Relaxed structures: Pm-3m Ti3AlN(100) on Pm-3m BaSnO3(100)

1 cell of Ti3AlN(100) on 1 of BaSnO3(100), with [001] along [010]; the film is strained by +0.3% and +0.3% in the plane and −0.2% along its normal. The learned potential PET-MAD placed the film on the substrate, for up to three pairs of terminations. DFT then relaxed up to 6 Å on each side of the interface, with the rest of the substrate held and the rest of the film rigid, and the same atoms of each slab alone.

The interface (3 Al, 5 Ba, 3 N, 15 O, 5 Sn and 9 Ti atoms), relaxed in r2SCAN+rVV10:
40
Lattice="4.1233 0 0 0 4.1233 0 0 0 44.8" pbc="T T F"
O 2.059 2.06 6.909
Ba 0.001 4.122 7.033
Sn 2.061 2.059 8.948
O 0 2.06 8.969
O 2.062 4.122 8.97
O 2.061 2.062 11.019
Ba 4.121 4.12 11.048
O 2.062 0 13.082
O 0 2.062 13.082
Sn 2.062 2.062 13.082
Ba 0 0 15.144
O 2.062 2.062 15.144
O 2.062 0 17.205
O 0 2.062 17.205
Sn 2.062 2.062 17.205
Ba 0 0 19.267
O 2.062 2.062 19.267
Sn 2.062 2.062 21.33
O 2.062 0 21.352
O 0 2.062 21.352
Ba 0.001 0 23.401
O 2.063 2.062 23.409
O 2.064 0 25.448
O 0.002 2.061 25.448
Sn 2.063 2.062 25.456
N 0.003 0 27.633
Ti 0.003 2.061 27.55
Ti 2.064 4.123 27.55
Al 2.065 2.061 29.673
Ti 0.004 4.122 29.716
Ti 0.004 2.061 31.705
Ti 2.065 4.122 31.705
N 0.003 4.122 31.776
Al 2.064 2.06 33.779
Ti 0.004 4.122 33.799
Ti 0.004 2.06 35.828
Ti 2.06 4.119 35.829
N 4.123 4.121 35.843
Al 2.065 2.06 37.776
Ti 0.001 4.119 37.842

The strained slab of Pm-3m Ti3AlN(100) alone (3 Al, 3 N and 9 Ti atoms), relaxed in r2SCAN+rVV10:
15
Lattice="4.1233 0 0 0 4.1233 0 0 0 24" pbc="T T F"
N 0.007 4.116 6.84
Ti 0.005 2.054 7.162
Ti 2.068 4.117 7.163
Al 2.067 2.056 9.008
Ti 0.005 4.117 9.03
Ti 0.006 2.057 11.069
N 0.003 4.119 11.064
Ti 2.066 4.116 11.069
Al 2.066 2.056 13.092
Ti 0.006 4.117 13.112
Ti 0.005 2.055 15.14
Ti 2.062 4.114 15.142
N 0.001 4.117 15.155
Al 2.066 2.055 17.089
Ti 0.003 4.115 17.154

The interface (3 Al, 5 Ba, 3 N, 15 O, 5 Sn and 9 Ti atoms), relaxed in r2SCAN+rVV10:
40
Lattice="4.1233 0 0 0 4.1233 0 0 0 44.8" pbc="T T F"
O 2.059 2.06 6.949
Ba 0.001 4.122 7.073
O 0 2.06 9.009
Sn 2.061 2.059 8.988
O 2.062 4.122 9.009
O 2.061 2.062 11.058
Ba 4.121 4.12 11.087
O 2.062 0 13.122
O 0 2.062 13.122
Sn 2.062 2.062 13.122
Ba 0 0 15.183
O 2.062 2.062 15.183
O 2.062 0 17.245
O 0 2.062 17.245
Sn 2.062 2.062 17.245
Ba 0 0 19.307
O 2.062 2.062 19.307
O 2.063 0.001 21.434
O 0.001 2.063 21.418
Sn 2.062 2.063 21.367
Ba 0.001 0.002 23.423
O 2.063 2.063 23.473
O 0.002 2.066 25.513
Sn 2.064 2.065 25.506
O 2.065 0.003 25.72
Al 2.066 0.005 27.638
Ti 0.006 2.067 27.609
Ti 0.005 0.006 29.506
Ti 2.067 2.067 29.569
N 0.005 2.067 29.665
Al 2.067 0.006 31.648
Ti 0.005 2.067 31.651
Ti 0.006 0.008 33.682
N 0.004 2.07 33.682
Ti 2.065 2.067 33.682
Al 2.068 0.009 35.732
Ti 0.005 2.072 35.724
Ti 0.004 0.007 37.579
Ti 2.066 2.071 37.582
N 0.007 2.068 37.914

The strained slab of Pm-3m Ti3AlN(100) alone (3 Al, 3 N and 9 Ti atoms), relaxed in r2SCAN+rVV10:
15
Lattice="4.1233 0 0 0 4.1233 0 0 0 24" pbc="T T F"
Ti 0.005 2.069 6.834
Al 2.067 0.008 6.873
N 0.005 2.07 8.827
Ti 0.005 0.008 8.887
Ti 2.067 2.07 8.887
Al 2.067 0.008 10.886
Ti 0.005 2.07 10.879
Ti 0.007 0.01 12.925
N 0.005 2.071 12.925
Ti 2.065 2.068 12.925
Al 2.068 0.011 14.975
Ti 0.005 2.074 14.967
Ti 0.004 0.008 16.822
Ti 2.066 2.073 16.826
N 0.007 2.07 17.157
